Relaxed surfaces of Sb3Tl2Sc6Se6 (P-31m)

Miller indices refer to the conventional cell with roughly a = 7.0 Å, c = 11.0 Å. A slab's termination, or an adsorbate's site, needn't be the most stable one. Unless it was free, the lattice is the bulk crystal's, which may come from another functional.

A (0001) slab with O added as an adsorbate (1 O, 3 Sb, 6 Sc, 6 Se and 2 Tl atoms), relaxed in r2SCAN with the first 10 atoms held:
18
Lattice="6.8563 0 0 -3.4281 5.9377 0 0 0 26.2833" pbc="T T F"
Tl 3.428 1.979 6.587
Se 2.287 0 8.584
Se -1.144 1.98 8.584
Se 2.285 3.957 8.584
Sc 4.569 0.007 9.973
Sc 1.149 1.978 9.973
Sc 4.566 3.954 9.973
Sb 0 0 11.892
Sb 3.428 1.979 11.893
Sb 0 3.958 11.89
Sc 2.318 0.001 13.805
Sc 2.353 3.874 13.789
Sc 5.629 1.838 13.91
O 4.092 0.642 14.576
Se 1.152 1.957 15.168
Se -2.188 3.949 15.25
Se 1.764 5.63 15.75
Tl -0.065 3.556 17.334

A (0001) slab with O added as an adsorbate (1 O, 3 Sb, 6 Sc, 6 Se and 2 Tl atoms), relaxed in r2SCAN with the first 10 atoms held:
18
Lattice="6.8563 0 0 -3.4281 5.9377 0 0 0 26.2833" pbc="T T F"
Tl 3.428 1.979 6.587
Se 2.287 0 8.584
Se -1.144 1.98 8.584
Se 2.285 3.957 8.584
Sc 4.569 0.007 9.973
Sc 1.149 1.978 9.973
Sc 4.566 3.954 9.973
Sb 0 0 11.892
Sb 3.428 1.979 11.893
Sb 0 3.958 11.89
Sc -0.921 1.691 14.385
Sc 2.424 4.294 14.385
Sc -1.503 5.89 14.385
O 0 0 14.814
Se 4.168 0.041 15.632
Se 1.379 2.308 15.632
Se 4.737 3.589 15.632
Tl 0 3.958 17.72

A (0001) slab (3 Sb, 6 Sc, 6 Se and 2 Tl atoms), relaxed in r2SCAN with the first 10 atoms held:
17
Lattice="6.8563 0 0 -3.4281 5.9377 0 0 0 26.2833" pbc="T T F"
Tl 3.428 1.979 6.587
Se 2.287 0 8.584
Se -1.144 1.98 8.584
Se 2.285 3.957 8.584
Sc 4.569 0.007 9.973
Sc 1.149 1.978 9.973
Sc 4.566 3.954 9.973
Sb 0 0 11.892
Sb 3.428 1.979 11.893
Sb 0 3.958 11.89
Sc -1.135 1.985 13.805
Sc 2.28 3.958 13.808
Sc -1.14 5.933 13.805
Se 4.572 0.001 15.19
Se 1.144 1.981 15.195
Se -2.284 3.958 15.191
Tl -0.01 3.967 17.192
